Relaxed structures from a DFT study of the aqueous cleavage of the Si-O bond of Si(OH)3-OAl(OH)3⁻ (a cluster model of a silicate of Al) by H3PO4; 3 further explicit waters

They can include metastable forms and fragments. Learned potentials proposed many of the starting structures.

The reactants' complex (1 Al, 15 H, 14 O, 1 P and 1 Si atoms, charge -1, singlet), relaxed in B3LYP-D4 in a continuum of water:
32
pbc="F F F"
O -0.331 -1.737 -1.023
Al -1.645 -0.784 -0.15
O -2.988 -0.658 -1.263
O -1.793 -1.599 1.399
O -1.075 0.816 0.194
Si -0.086 2.005 -0.251
O 1.376 1.366 -0.699
O 0.103 3.123 0.928
O -0.669 2.832 -1.54
O 0.496 -1.371 2.666
P 1.797 -1.441 1.754
O 1.562 -2.373 0.592
O 2.895 -2.051 2.754
O 2.297 -0.059 1.42
O 0.676 -0.258 -2.938
O -1.846 0.945 -3.183
O 1.586 2.066 2.941
H 0.077 -1.269 -1.822
H -3.39 -1.467 -1.608
H -2.113 -2.511 1.422
H 1.783 0.784 -0.005
H -0.389 -1.49 2.184
H -1.14 2.275 -2.204
H 1.084 0.36 -2.292
H 0.442 -2.031 -0.422
H 2.706 -2.96 3.043
H -0.159 0.185 -3.21
H 0.615 2.818 1.722
H -2.382 0.359 -2.587
H -2.397 1.13 -3.957
H 1.874 1.245 2.463
H 1.033 1.749 3.67

The products' complex (1 Al, 15 H, 14 O, 1 P and 1 Si atoms, charge -1, singlet), relaxed in B3LYP-D4 in a continuum of water:
32
pbc="F F F"
O 1.939 1.844 1.751
Al 2.604 0.982 0.367
O 1.912 1.494 -1.166
O 4.342 0.996 0.458
O 1.969 -0.735 0.532
Si -1.484 0.253 -1.263
O -0.15 0.306 -2.194
O -2.597 1.334 -1.766
O -2.157 -1.228 -1.287
O -0.214 -1.056 1.891
P -1.107 0.168 1.782
O -1.025 0.673 0.267
O -2.539 0.016 2.192
O -0.462 1.376 2.576
O -4.265 1.272 0.426
O 1.369 -2.005 -1.702
O -0.651 -3.047 0.01
H 2.536 2.056 2.482
H 2.165 2.351 -1.535
H 0.499 1.576 2.29
H 1.829 -1.258 -0.313
H -3.325 1.428 -1.102
H -1.66 -1.97 -0.845
H 1.14 -0.882 1.109
H 4.85 0.643 -0.284
H 0.136 -2.933 -0.557
H -3.698 0.816 1.098
H -5.026 0.685 0.303
H 0.64 0.832 -1.834
H 2.06 -2.264 -2.33
H -0.489 -2.442 0.773
H 0.858 -1.282 -2.129

An intermediate (1 Al, 15 H, 14 O, 1 P and 1 Si atoms, charge -1, singlet), relaxed in B3LYP-D4 in a continuum of water:
32
pbc="F F F"
O 3.375 2.115 1.589
Al 1.793 1.432 1.309
O 2.156 -0.369 1.486
O 0.608 1.897 2.537
O 1.132 1.721 -0.258
Si -0.037 1.143 -1.241
O -1.603 1.781 -1.325
O 0.431 2.065 -2.648
O 0.256 -0.362 -1.993
O -3.196 0.385 0.221
P -1.91 0.031 1.094
O -0.69 0.076 0.172
O -2.119 -1.283 1.773
O -1.801 1.224 2.124
O -0.83 -3.32 0.435
O 1.508 -2.07 -0.238
O -1.68 -2.332 -2.027
H 3.44 3.067 1.741
H 2.984 -0.642 1.911
H -0.829 1.507 2.334
H -1.709 2.441 -2.025
H 1.369 2.296 -2.644
H 0.637 -0.249 -2.877
H -2.899 1.018 -0.489
H 0.869 1.852 3.467
H -1.522 -2.859 -2.824
H -1.283 -2.646 0.997
H -1.181 -3.124 -0.464
H 1.884 -1.099 0.777
H 1.126 -1.501 -0.95
H -1.003 -1.614 -2.057
H 0.722 -2.58 0.092

An intermediate (1 Al, 15 H, 14 O, 1 P and 1 Si atoms, charge -1, singlet), relaxed in B3LYP-D4 in a continuum of water:
32
pbc="F F F"
O -1.802 2.794 -2.066
Al -1.307 1.172 -1.698
O 0.434 0.961 -2.247
O -2.274 -0.082 -2.435
O -1.366 0.707 0.011
Si -1.243 -1.209 0.964
O -2.373 -0.561 1.987
O -1.059 -2.689 1.798
O -1.684 -1.852 -0.479
O 2.214 0.852 0.806
P 1.711 -0.542 0.52
O 1.56 -0.907 -0.94
O 0.333 -0.754 1.269
O 2.683 -1.566 1.248
O 0.093 2.386 1.629
O 1.392 -3.819 1.679
O 2.193 2.631 -1.252
H -1.25 3.53 -1.768
H 1.055 1.718 -2
H -2.139 -0.324 -3.361
H -2.709 0.301 1.701
H -1.823 -3.282 1.766
H -1.947 -1.27 -1.234
H -0.921 1.357 0.609
H 0.886 0.149 -1.795
H 2.269 2.031 -0.463
H 0.925 1.908 1.391
H 2.26 -2.472 1.39
H 0.458 -3.476 1.712
H 1.415 -4.422 0.921
H 0.192 3.27 1.244
H 1.825 3.459 -0.906

An intermediate (1 Al, 15 H, 14 O, 1 P and 1 Si atoms, charge -1, singlet), relaxed in B3LYP-D4 in a continuum of water:
32
pbc="F F F"
O -1.78 2.792 -1.952
Al -1.297 1.149 -1.687
O 0.438 0.943 -2.241
O -2.289 -0.062 -2.452
O -1.335 0.63 0.021
Si -1.244 -1.156 0.929
O -2.378 -0.555 1.989
O -1.06 -2.653 1.769
O -1.691 -1.856 -0.496
O 2.229 0.861 0.809
P 1.727 -0.535 0.528
O 1.583 -0.902 -0.934
O 0.352 -0.753 1.272
O 2.704 -1.557 1.255
O 0.058 2.358 1.583
O 1.374 -3.788 1.688
O 2.198 2.618 -1.266
H -1.208 3.503 -1.634
H 1.057 1.705 -2.002
H -2.159 -0.288 -3.382
H -2.741 0.306 1.734
H -1.825 -3.242 1.719
H -1.963 -1.29 -1.258
H -0.914 1.304 0.618
H 0.9 0.134 -1.786
H 2.278 2.026 -0.472
H 0.91 1.906 1.364
H 2.272 -2.459 1.403
H 0.443 -3.429 1.702
H 1.402 -4.395 0.932
H 0.127 3.236 1.177
H 1.835 3.45 -0.927
